Relaxed surfaces of RuSi5Fe4 (R-3m)

Miller indices refer to the conventional cell with roughly a = 3.9 Å, c = 23.9 Å. A slab's termination, or an adsorbate's site, needn't be the most stable one. Unless it was free, the lattice is the bulk crystal's, which may come from another functional.

A (1 0 -1 10) slab (24 Fe, 6 Ru and 30 Si atoms), relaxed in PBEsol:
60
Lattice="3.9007 0 0 0 13.8787 0 0 0 24.4868" pbc="T T F"
Si 0 10.059 7.154
Si 0 12.766 7.189
Si 0 1.606 7.283
Si 0 4.354 7.269
Si 0 7.003 7.286
Ru 1.95 8.529 7.33
Fe 1.95 0.244 7.389
Fe 1.95 2.998 7.411
Fe 1.95 5.692 7.446
Fe 1.95 11.374 7.394
Si 1.95 1.63 9.228
Si 1.95 12.757 9.208
Fe 0 0.226 9.319
Fe 0 3.001 9.307
Si 1.95 4.359 9.287
Fe 0 5.745 9.341
Si 1.95 7.107 9.284
Si 1.95 9.854 9.29
Fe 0 8.484 9.354
Ru 0 11.288 9.372
Si 0 1.631 11.155
Fe 1.95 2.994 11.206
Si 0 4.387 11.197
Fe 1.95 5.756 11.23
Si 0 7.117 11.244
Ru 1.95 0.178 11.294
Fe 1.95 8.494 11.27
Si 0 9.84 11.314
Fe 1.95 11.235 11.345
Si 0 12.6 11.361
Si 1.95 4.369 13.126
Fe 0 5.734 13.142
Ru 0 2.913 13.193
Si 1.95 7.129 13.173
Fe 0 8.475 13.217
Si 1.95 9.852 13.243
Fe 0 0.096 13.281
Si 1.95 1.46 13.332
Fe 0 11.214 13.257
Si 1.95 12.582 13.289
Ru 1.95 5.681 15.115
Fe 1.95 8.486 15.133
Fe 1.95 11.224 15.145
Fe 1.95 0.09 15.18
Fe 1.95 2.864 15.168
Si 0 7.115 15.197
Si 0 9.862 15.202
Si 0 12.61 15.2
Si 0 1.461 15.259
Si 0 4.212 15.279
Fe 0 11.277 17.041
Fe 0 0.093 17.076
Fe 0 2.847 17.098
Fe 0 5.595 17.093
Si 1.95 1.485 17.204
Ru 0 8.44 17.156
Si 1.95 9.966 17.201
Si 1.95 12.615 17.218
Si 1.95 4.203 17.298
Si 1.95 6.91 17.332

A (11-20) slab (24 Fe, 6 Ru and 30 Si atoms), relaxed in PBEsol:
60
Lattice="6.7562 0 0 2.2521 8.1132 0 0 0 24.1717" pbc="T T F"
Si 2.306 0.824 7.078
Si 6.702 7.289 7.078
Ru 0 0 7.215
Si 6.739 2.51 7.175
Si 4.504 4.057 7.161
Si 2.269 5.603 7.175
Fe 4.488 1.682 7.3
Fe 2.253 3.237 7.3
Fe 6.755 4.876 7.3
Fe 4.52 6.431 7.3
Si 5.646 0.896 9.118
Si 1.126 4.057 9.142
Si 3.363 7.217 9.118
Ru 3.378 0 9.228
Fe 1.122 1.669 9.201
Si 3.378 2.492 9.154
Fe 5.63 3.268 9.219
Fe 3.378 4.845 9.219
Si 5.63 5.621 9.154
Fe 7.886 6.444 9.201
Ru 0 0 11.119
Si 2.249 0.933 11.116
Fe 4.507 1.69 11.126
Si 6.76 2.493 11.106
Fe 2.25 3.273 11.12
Si 4.504 4.057 11.115
Fe 6.758 4.841 11.12
Si 2.249 5.62 11.106
Fe 4.501 6.423 11.126
Si 6.759 7.18 11.116
Fe 1.129 1.69 13.046
Fe 7.879 6.423 13.046
Ru 3.378 0 13.053
Si 5.627 0.933 13.056
Si 3.382 2.493 13.066
Fe 5.628 3.273 13.052
Si 1.126 4.057 13.057
Fe 3.38 4.841 13.052
Si 5.627 5.62 13.066
Si 3.381 7.18 13.056
Ru 0 0 14.943
Fe 4.5 1.669 14.971
Si 6.756 2.492 15.018
Fe 2.252 3.268 14.953
Si 4.504 4.057 15.03
Fe 6.756 4.845 14.953
Si 2.252 5.621 15.018
Fe 4.508 6.444 14.971
Si 2.268 0.896 15.054
Si 6.741 7.217 15.054
Fe 1.11 1.682 16.871
Fe 5.631 3.237 16.872
Fe 3.377 4.876 16.872
Fe 7.898 6.431 16.871
Ru 3.378 0 16.957
Si 3.361 2.51 16.997
Si 1.126 4.057 17.01
Si 5.647 5.603 16.997
Si 5.684 0.824 17.094
Si 3.324 7.289 17.094

A (10-17) slab (40 Fe, 10 Ru and 50 Si atoms), relaxed in PBEsol with the first 38 atoms held:
100
Lattice="7.8013 0 0 -1.9503 11.3116 0 0 0 26.5345" pbc="T T F"
Ru 1.95 1.896 11.106
Ru 5.851 1.896 11.106
Si 0 3.348 11.266
Si 3.901 3.348 11.266
Fe 1.95 4.674 11.547
Fe 5.851 4.674 11.547
Si 0 6.042 11.788
Si 3.901 6.042 11.788
Fe 1.95 7.382 12.056
Fe 5.851 7.382 12.056
Si 0 8.729 12.318
Si 3.901 8.729 12.318
Fe 1.95 10.075 12.58
Fe 5.851 10.075 12.58
Si 1.95 0.104 12.847
Si 5.851 0.104 12.847
Fe 0 1.472 13.088
Fe 3.901 1.472 13.088
Si 1.95 2.798 13.37
Si 5.851 2.798 13.37
Ru 0 4.25 13.529
Ru 3.901 4.25 13.529
Si 1.95 5.702 13.689
Si 5.851 5.702 13.689
Fe 0 7.028 13.97
Fe 3.901 7.028 13.97
Si 1.95 8.396 14.211
Si 5.851 8.396 14.211
Fe 0 9.736 14.479
Fe 3.901 9.736 14.479
Si 1.95 11.083 14.741
Si 5.851 11.083 14.741
Fe 1.95 1.117 15.003
Fe 5.851 1.117 15.003
Si 0 2.458 15.27
Si 3.901 2.458 15.27
Fe 1.95 3.826 15.511
Fe 5.851 3.826 15.511
Fe 1.951 3.078 7.387
Si -0.107 4.075 7.499
Si 4.009 4.076 7.501
Fe 1.95 5.42 7.855
Fe 5.851 5.464 7.856
Si 0.019 6.762 7.912
Si 3.882 6.761 7.918
Fe 1.954 8.037 8.347
Fe 5.848 8.02 8.335
Si -0.003 9.313 8.388
Si 3.903 9.346 8.394
Si 1.952 1.099 8.648
Ru 1.929 10.824 8.704
Ru 5.872 10.822 8.702
Si 5.85 1.02 8.767
Fe -0.022 2.304 9.156
Fe 3.924 2.308 9.155
Si 5.852 3.653 9.252
Si 1.95 3.731 9.449
Fe -0.007 5.039 9.695
Fe 3.908 5.041 9.696
Si 1.951 6.395 9.924
Si 5.85 6.382 9.931
Fe 0 7.732 10.215
Fe 3.902 7.739 10.217
Si 1.949 9.086 10.388
Si 5.853 9.08 10.382
Fe -0.001 10.426 10.708
Fe 3.902 10.436 10.68
Si 0.001 0.453 10.863
Si 3.899 0.454 10.864
Si 0.002 5.168 15.8
Si 3.899 5.168 15.802
Ru 1.948 6.624 15.894
Ru 5.853 6.619 15.893
Si -0.001 8.034 16.196
Si 3.902 8.029 16.192
Fe 1.95 9.387 16.361
Fe 5.851 9.386 16.364
Si 0 10.729 16.641
Si 3.9 10.717 16.652
Fe 0.001 0.772 16.844
Fe 3.899 0.772 16.843
Si 5.851 2.124 17.063
Si 1.95 2.178 17.236
Fe 0.018 3.505 17.408
Fe 3.882 3.502 17.408
Si 1.952 4.802 17.774
Si 5.848 4.776 17.846
Fe -0.001 6.206 17.827
Fe 3.901 6.211 17.826
Si 1.945 7.47 18.283
Si 5.856 7.484 18.267
Ru 0.001 8.994 18.349
Ru 3.899 8.978 18.343
Fe 1.95 0.411 18.69
Fe 5.851 0.475 18.687
Si 1.973 10.472 18.663
Si 5.828 10.47 18.664
Si 0.114 1.761 19.061
Si 3.786 1.762 19.059
Fe 5.85 2.77 19.132

A (10-14) slab (16 Fe, 4 Ru and 20 Si atoms), relaxed in PBEsol with the first 16 atoms held:
40
Lattice="3.9007 0 0 0 9.2796 0 0 0 26.7804" pbc="T T F"
Si 1.95 3 11.314
Ru 1.95 7.64 11.314
Si 0 9 11.847
Fe 0 4.231 11.919
Fe 1.95 0.927 12.465
Si 1.95 5.455 12.527
Si 0 2.185 13.055
Fe 0 6.713 13.117
Fe 1.95 3.409 13.663
Si 1.95 7.92 13.735
Ru 0 0 14.268
Si 0 4.64 14.268
Si 1.95 1.36 14.801
Fe 1.95 5.871 14.872
Fe 0 2.567 15.419
Si 0 7.095 15.481
Fe 0 3.37 7.495
Si 1.95 4.586 7.732
Si 0 1.303 8.418
Ru 0 5.998 8.404
Si 1.95 7.45 8.805
Fe 1.95 2.59 9.038
Si 0 3.851 9.621
Fe 0 8.563 9.561
Si 1.95 0.527 10.012
Fe 1.95 5.08 10.206
Si 0 6.312 10.721
Fe 0 1.761 10.757
Si 1.95 3.815 16.013
Fe 1.95 8.378 16.02
Fe 0 5.026 16.545
Si 0 0.296 16.773
Si 1.95 6.279 17.134
Ru 1.95 1.643 17.226
Fe 0 7.501 17.743
Si 0 3.009 17.923
Fe 1.95 4.235 18.252
Si 1.95 8.693 18.374
Si 0 5.408 18.991
Fe 1.95 6.593 19.293
